Relaxed structures from a DFT study of these cases:
- (2,4-dimethylpentadienyl)(ethylcyclopentadienyl)ruthenium adsorbed on a full inhibitor layer of bis(dimethylamino)dimethylsilane (bound by SiMe2(NMe2)2 + H* → SiC4H12N* + C2H7N; 2.1 per nm²) on amorphous SiO2 with 4.1 OH per nm²
- the reaction O-H* + Ru(EtCp)(dmpd) → O-Ru(EtCp)* + Hdmpd (Ru(EtCp)(dmpd) = (2,4-dimethylpentadienyl)(ethylcyclopentadienyl)ruthenium) at a full inhibitor layer of bis(dimethylamino)dimethylsilane (bound by SiMe2(NMe2)2 + H* → SiC4H12N* + C2H7N; 2.1 per nm²) on amorphous SiO2 with 4.1 OH per nm²
- the reaction O-[C4H12NSi]* + Ru(EtCp)(dmpd) → O-Ru(EtCp)* + [C4H12NSi]dmpd (Ru(EtCp)(dmpd) = (2,4-dimethylpentadienyl)(ethylcyclopentadienyl)ruthenium) at a full inhibitor layer of bis(dimethylamino)dimethylsilane (bound by SiMe2(NMe2)2 + H* → SiC4H12N* + C2H7N; 2.1 per nm²) on amorphous SiO2 with 4.1 OH per nm²
- (2,4-dimethylpentadienyl)(ethylcyclopentadienyl)ruthenium adsorbed on a full inhibitor layer of bis(dimethylamino)dimethylsilane (bound by SiMe2(NMe2)2 + H* → SiC4H12N* + C2H7N; 2.1 per nm²), less one molecule per cell, on amorphous SiO2 with 4.1 OH per nm²
- the reaction O-H* + Ru(EtCp)(dmpd) → O-Ru(EtCp)* + Hdmpd (Ru(EtCp)(dmpd) = (2,4-dimethylpentadienyl)(ethylcyclopentadienyl)ruthenium) at a full inhibitor layer of bis(dimethylamino)dimethylsilane (bound by SiMe2(NMe2)2 + H* → SiC4H12N* + C2H7N; 2.1 per nm²), less one molecule per cell, on amorphous SiO2 with 4.1 OH per nm²
- the reaction O-[C4H12NSi]* + Ru(EtCp)(dmpd) → O-Ru(EtCp)* + [C4H12NSi]dmpd (Ru(EtCp)(dmpd) = (2,4-dimethylpentadienyl)(ethylcyclopentadienyl)ruthenium) at a full inhibitor layer of bis(dimethylamino)dimethylsilane (bound by SiMe2(NMe2)2 + H* → SiC4H12N* + C2H7N; 2.1 per nm²), less one molecule per cell, on amorphous SiO2 with 4.1 OH per nm²

They can include metastable forms and reference structures, such as a clean host or a free molecule. Learned potentials proposed many of the starting structures, and made any amorphous part.

A slab (C15H42N2O60RuSi31), relaxed in r2SCAN+rVV10 with the first 34 atoms held:
151
Lattice="12.0481 0 0 -0.1842 12.0409 0 0 0 30" pbc="T T F"
H 6.495 8.504 6
H 1.397 2.37 6.221
H 5.891 4.253 6.189
H 11.44 11.547 6.235
O 0.269 11.591 6.618
O 0.771 2.226 6.933
O 8.161 3.645 7.092
H 10.633 4.226 7.212
Si 6.606 3.958 7.436
Si 6.571 8.685 7.449
Si 0.771 0.764 7.654
O 7.192 10.182 7.744
H 2.94 4.14 7.884
Si 9.444 3.98 8.027
O 5.941 2.668 8.148
O 7.549 7.546 8.092
O 5.076 8.57 8.086
O 2.237 0.405 8.21
O 6.488 5.182 8.481
O 9.145 0.083 8.704
O 11.695 0.874 8.784
O 9.067 5.368 8.81
O 3.884 10.753 8.875
O 9.703 2.679 8.951
Si 7.654 6.183 8.968
Si 7.948 10.878 9.001
Si 3.326 0.06 9.346
Si 10.2 1.178 9.301
Si 4.285 9.267 9.312
O 8.806 9.659 9.647
O 2.968 8.441 9.835
O 6.863 11.426 10.101
O 5.329 9.28 10.562
O 2.308 11.819 10.685
Si 3.012 4.296 9.333
O 3.003 5.889 9.486
O 4.47 1.165 9.658
Si 5.364 2.512 9.669
O 4.382 3.745 9.991
O 1.796 3.591 10.146
O 7.316 6.45 10.524
Si 2.844 7.031 10.586
O 6.524 2.617 10.821
O 10.34 1.067 10.896
Si 9.173 9.487 11.227
O 1.395 6.819 11.291
O 10.641 10.048 11.531
O 11.734 3.234 11.571
O 4.121 7.046 11.597
Si 1.304 3.311 11.665
O 9.018 7.964 11.724
Si 7.069 11.475 11.717
O 9.052 3.168 11.773
Si 10.456 2.317 11.908
Si 4.968 8.411 11.927
O 7.974 0.836 12.043
Si 7.616 2.398 12
Si 7.672 7.095 11.96
Si 1.994 0.296 12.128
O 8.115 10.327 12.094
O 1.982 1.933 12.217
O 0.292 11.858 12.312
O 6.4 7.952 12.514
O 1.675 4.59 12.625
Si 1.144 6.132 12.743
O 5.791 11.386 12.701
Si 11.443 10.619 12.806
O 3.991 9.265 12.886
O 7.983 5.971 13.062
O 11.676 6.152 13.336
O 0.315 9.369 13.268
O 2.693 11.604 13.265
O 10.62 1.81 13.412
H 5.33 5.362 13.415
O 7.214 2.746 13.535
H 9.314 3.848 13.609
O 1.921 7.155 13.758
Si 3.352 10.295 13.97
O 10.483 11.24 13.972
H 4.96 3.9 14.318
C 4.892 4.989 14.343
H 3.838 5.273 14.328
Si 1.142 8.485 14.344
Si 5.932 11.327 14.371
O 9.38 4.259 14.48
Si 8.574 5.67 14.538
Si 10.37 0.7 14.564
H 1.053 2.805 14.842
O 7.141 10.414 14.782
O 6.196 0.814 14.937
O 8.769 0.837 14.934
Si 7.436 1.835 14.893
Si 11.287 6.498 14.905
O 2.28 9.483 14.899
O 4.508 10.8 14.945
O 9.692 6.767 14.997
H 2.453 3.828 15.196
H 6.04 8.177 15.213
O 0.035 7.864 15.36
C 1.656 3.234 15.645
O 7.398 5.574 15.635
H 4.355 7.771 15.569
O 11.339 1.003 15.797
Si 5.727 5.772 15.801
O 11.744 5.311 15.868
C 5.391 7.593 15.871
H 7.547 3.713 16.107
H 2.122 2.403 16.177
O 7.43 2.756 16.205
Ru 8.422 10.864 16.245
H 11.285 1.87 16.3
H 4.523 3.229 16.402
Si 0.577 4.253 16.748
H 10.385 8.905 16.795
H 5.499 8.009 16.874
H 9.774 4.362 17.13
N 5.239 5.016 17.258
C 9.694 9.567 17.296
C 4.75 3.654 17.378
H 7.805 8.356 17.38
N 11.461 3.158 17.479
H 6.097 0.462 17.587
H 2.349 5.768 17.562
C 8.319 9.283 17.589
H 10.931 11.407 17.588
C 9.991 10.898 17.724
H 5.491 3.002 17.854
C 10.17 3.704 17.9
H 9.452 2.891 18.044
H 3.835 3.628 17.982
C 1.511 5.235 18.022
H 5.683 10.011 17.969
H 0.923 1.869 18.198
C 7.736 10.475 18.16
C 8.791 11.464 18.236
C -0.031 2.291 18.52
C 5.644 5.547 18.546
H 0.857 5.975 18.489
H 6.026 6.565 18.451
C 5.998 0.03 18.584
H 8.851 0.441 18.577
C 6.318 10.633 18.608
H 11.335 1.458 18.713
H 10.248 4.266 18.841
H 1.923 4.604 18.813
H 4.944 0.069 18.865
H 6.434 4.934 19.004
H 4.797 5.57 19.243
H 6.551 0.66 19.283
H 0.124 2.827 19.466
H 6.229 10.225 19.623
